Relaxed structures: P63mc GaN(11-20) on P3121 GeO2(10-10)

1 cell of GaN(11-20) on 1 of GeO2(10-10), with [0001] along [1-210]; the film is strained by +2.5% and −4.9% in the plane and +0.7% along its normal. The learned potential PET-MAD placed the film on the substrate, for up to three pairs of terminations. DFT then relaxed up to 6 Å on each side of the interface, with the rest of the substrate held and the rest of the film rigid, and the same atoms of each slab alone.

The strained slab of P63mc GaN(11-20) alone (24 Ga and 24 N atoms), relaxed in r2SCAN+rVV10:
48
Lattice="4.9275 0 0 0 5.6507 0 0 0 30.72" pbc="T T F"
N 1.544 0.594 6.547
N 4.008 2.512 6.548
Ga 3.35 0.789 6.765
Ga 0.886 2.317 6.765
Ga 3.457 3.454 8.118
Ga 0.993 5.303 8.118
N 1.543 3.45 8.163
N 4.006 5.308 8.163
N 1.532 0.614 9.758
Ga 3.452 0.622 9.779
Ga 0.988 2.486 9.778
N 3.996 2.494 9.759
Ga 3.455 3.441 11.355
N 1.536 3.451 11.361
Ga 0.992 5.318 11.355
N 4 5.308 11.362
N 1.535 0.623 12.954
Ga 3.455 0.616 12.956
Ga 0.991 2.493 12.954
N 3.998 2.486 12.956
N 1.535 3.448 14.556
Ga 3.455 3.441 14.557
Ga 0.991 5.318 14.556
N 3.998 5.311 14.557
N 1.535 0.623 16.157
Ga 3.455 0.616 16.159
Ga 0.991 2.493 16.157
N 3.998 2.486 16.159
N 1.535 3.448 17.759
Ga 3.455 3.441 17.76
Ga 0.991 5.318 17.759
N 3.998 5.311 17.76
N 1.535 0.623 19.36
Ga 3.455 0.616 19.361
Ga 0.991 2.493 19.36
N 3.998 2.486 19.361
Ga 3.45 3.449 20.937
Ga 0.986 5.31 20.936
N 1.528 3.438 20.965
N 3.991 5.32 20.966
N 1.538 0.619 22.556
Ga 3.453 0.632 22.6
Ga 0.99 2.474 22.6
N 4.002 2.487 22.556
Ga 3.346 3.627 23.938
Ga 0.882 5.128 23.938
N 1.545 3.411 24.177
N 4.01 5.344 24.177

The interface (24 Ga, 15 Ge, 24 N and 30 O atoms), relaxed in r2SCAN+rVV10:
93
Lattice="4.9275 0 0 0 5.6507 0 0 0 53.76" pbc="T T F"
O 1.282 1.756 7.244
O 1.879 4.441 7.649
Ge 1.12 0.377 8.125
Ge 3.36 4.082 8.386
O 4.401 5.41 8.498
O 3.791 2.586 9.078
O 1.827 0.457 9.802
Ge 2.71 1.862 10.296
O 1.727 3.269 10.661
O 3.753 1.383 11.606
O 4.374 4.265 11.963
Ge 1.099 3.767 12.211
Ge 3.564 0 12.661
O 1.905 5.162 12.896
O 1.296 2.372 13.247
O 4.19 0.488 14.215
Ge 0.264 1.884 14.567
O 4.19 3.279 14.918
O 1.296 1.395 15.886
O 1.905 4.255 16.238
Ge 3.564 3.767 16.472
Ge 1.1 0 16.929
O 4.369 5.162 17.163
O 3.76 2.372 17.515
O 1.726 0.488 18.482
Ge 2.727 1.884 18.834
O 1.726 3.279 19.186
O 3.76 1.395 20.153
O 4.369 4.255 20.505
Ge 1.1 3.767 20.739
Ge 3.564 0 21.196
O 1.905 5.162 21.43
O 1.296 2.372 21.782
O 4.152 0.531 22.747
Ge 0.295 1.861 23.114
O 4.399 3.331 23.607
O 1.429 1.184 24.266
O 2.11 4.178 25.031
Ge 3.741 3.58 25.229
Ge 1.213 5.609 25.47
O 3.967 1.853 25.696
O 4.596 4.951 25.942
O 1.611 0.886 26.981
Ge 3.26 1.633 27.291
O 3.176 3.352 27.53
N 3.447 0.616 28.818
Ga 3.991 4.317 28.878
Ga 1.478 0.361 28.971
N 0.899 4.297 28.95
N 0.968 1.5 30.436
Ga 3.981 1.555 30.476
Ga 1.49 3.377 30.46
N 3.404 3.393 30.494
N 3.425 0.559 32.041
Ga 1.501 0.54 32.066
N 0.961 4.329 32.095
Ga 3.974 4.335 32.076
N 0.96 1.508 33.656
Ga 3.967 1.507 33.661
Ga 1.507 3.378 33.672
N 3.425 3.373 33.671
N 3.425 0.55 35.262
Ga 1.505 0.556 35.26
N 0.961 4.337 35.26
Ga 3.968 4.33 35.262
N 0.961 1.512 36.862
Ga 3.968 1.505 36.863
Ga 1.505 3.382 36.862
N 3.425 3.375 36.863
N 3.425 0.55 38.465
Ga 1.505 0.556 38.463
N 0.961 4.337 38.463
Ga 3.968 4.33 38.465
N 0.961 1.512 40.065
Ga 3.968 1.505 40.066
Ga 1.505 3.382 40.065
N 3.425 3.375 40.066
N 3.425 0.55 41.667
Ga 1.505 0.556 41.666
N 0.961 4.337 41.666
Ga 3.968 4.33 41.667
Ga 3.973 1.512 43.243
Ga 1.51 3.373 43.242
N 0.968 1.502 43.271
N 3.432 3.383 43.272
Ga 1.506 0.538 44.906
N 3.421 0.55 44.862
N 0.958 4.333 44.862
Ga 3.97 4.346 44.906
Ga 4.077 1.691 46.244
Ga 1.614 3.191 46.243
N 0.951 1.475 46.483
N 3.414 3.408 46.483
